Relaxed surfaces of YNi4Ge (Cmmm)

Miller indices refer to the conventional cell with roughly a = 5.1 Å, b = 8.2 Å, c = 4.0 Å. A slab's termination, or an adsorbate's site, needn't be the most stable one. Unless it was free, the lattice is the bulk crystal's, which may come from another functional.

A (010) slab (2 Ge, 8 Ni and 2 Y atoms), relaxed in RPBE with the first 6 atoms held:
12
Lattice="4.0487 0 0 0 5.1023 0 0 0 22.3536" pbc="T T F"
Ge 2.024 2.551 6.385
Y 0 0 6.569
Ni 0 2.551 7.757
Ni 2.024 1.276 8.511
Ni 2.024 3.827 8.511
Ni 0 0 9.231
Ge 2.024 0 10.625
Y 0 2.551 10.595
Ni 0 0 12.247
Ni 2.024 1.347 12.566
Ni 2.024 3.755 12.566
Ni 0 2.551 13.197

A (010) slab with N added as an adsorbate (4 Ge, 1 N, 16 Ni and 4 Y atoms), relaxed in RPBE with the first 12 atoms held:
25
Lattice="4.0487 5.1023 0 -4.0487 5.1023 0 0 0 22.3536" pbc="T T F"
Ge -2.024 2.551 6.385
Ge 2.024 2.551 6.385
Y 0 0 6.569
Y 0 5.102 6.569
Ni 0 2.551 7.757
Ni 0 7.653 7.757
Ni -2.024 3.827 8.511
Ni 2.024 3.827 8.511
Ni -2.024 6.378 8.511
Ni 2.024 6.378 8.511
Ni 0 0 9.231
Ni 0 5.102 9.231
Y -0.026 2.551 10.631
Ge -2.024 5.058 10.593
Ge 2.024 5.146 10.593
Y 0.026 7.653 10.631
Ni 0 0 12.127
Ni 0 5.102 12.127
Ni -2.024 3.729 12.619
Ni 2.024 3.944 12.646
Ni -2.024 6.26 12.646
Ni 2.024 6.476 12.619
Ni 0.135 2.551 13.391
Ni -0.135 7.653 13.391
N 2.024 2.551 13.753

A (010) slab with N added as an adsorbate (4 Ge, 1 N, 16 Ni and 4 Y atoms), relaxed in RPBE with the first 12 atoms held:
25
Lattice="4.0487 5.1023 0 -4.0487 5.1023 0 0 0 22.3536" pbc="T T F"
Ni 0 2.551 6.635
Ni 0 7.653 6.635
Ni -2.024 3.757 7.281
Ni 2.024 3.757 7.281
Ni -2.024 6.447 7.281
Ni 2.024 6.447 7.281
Ni 0 0 7.602
Ni 0 5.102 7.602
Y 0 2.551 9.231
Ge -2.024 5.102 9.231
Ge 2.024 5.102 9.231
Y 0 7.653 9.231
Ni 0.008 5.109 10.64
Ni 4.041 5.109 10.64
Ni -2.024 3.831 11.306
Ni -2.024 6.347 11.322
Ni 2.024 6.425 11.303
Ni 2.024 3.858 11.354
Ni -0.008 2.598 12.077
Ni 0.008 7.7 12.077
Ge -2.024 7.539 13.373
Ge -2.024 2.645 13.538
Y 0.163 5.177 13.467
Y 3.886 5.177 13.467
N 2.024 5.992 14.285
